Relaxed crystal structures

RbKO (P-43m), relaxed in r2SCAN:
{"group": "P-43m", "cell": {"a": 6.565}, "sites": [["K", "1a", 0, 0, 0], ["K", "3d", 0.5, 0, 0], ["Rb", "1b", 0.5, 0.5, 0.5], ["Rb", "3c", 0, 0.5, 0.5], ["O", "4e", 0.2438, 0.2438, 0.2438]]}

Cs3K5O4 (Cm), no spin, relaxed in r2SCAN:
{"group": "Cm", "cell": {"a": 15.57, "b": 4.31, "c": 10.22, "beta": 113.25}, "sites": [["K", "2a", 0, 0, 0], ["K", "2a", 0.6333, 0, 0.9355], ["K", "2a", 0.2155, 0, 0.7543], ["K", "2a", 0.8461, 0, 0.6909], ["K", "2a", 0.0974, 0, 0.3448], ["Cs", "2a", 0.4837, 0, 0.58], ["Cs", "2a", 0.7613, 0, 0.3305], ["Cs", "2a", 0.3688, 0, 0.111], ["O", "2a", 0.0431, 0, 0.77], ["O", "2a", 0.2735, 0, 0.5234], ["O", "2a", 0.5689, 0, 0.1736], ["O", "2a", 0.8039, 0, 0.921]]}

Rb3K5O4 (Cm), relaxed in r2SCAN:
{"group": "Cm", "cell": {"a": 15.317, "b": 4.587, "c": 8.021, "beta": 100.44}, "sites": [["K", "2a", 0, 0, 0], ["K", "2a", 0.624, 0, 0.8808], ["K", "2a", 0.2423, 0, 0.7511], ["K", "2a", 0.867, 0, 0.6382], ["K", "2a", 0.1186, 0, 0.3812], ["Rb", "2a", 0.4932, 0, 0.511], ["Rb", "2a", 0.7454, 0, 0.2596], ["Rb", "2a", 0.3712, 0, 0.1202], ["O", "2a", 0.0599, 0, 0.7009], ["O", "2a", 0.3028, 0, 0.4567], ["O", "2a", 0.5592, 0, 0.1864], ["O", "2a", 0.8077, 0, 0.93]]}

RbKO (R-3m), relaxed in r2SCAN:
{"group": "R-3m", "cell": {"a": 4.6, "c": 23.197}, "sites": [["K", "6c", 0, 0, 0.1281], ["O", "6c", 0, 0, 0.2445], ["Rb", "6c", 0, 0, 0.3782]]}
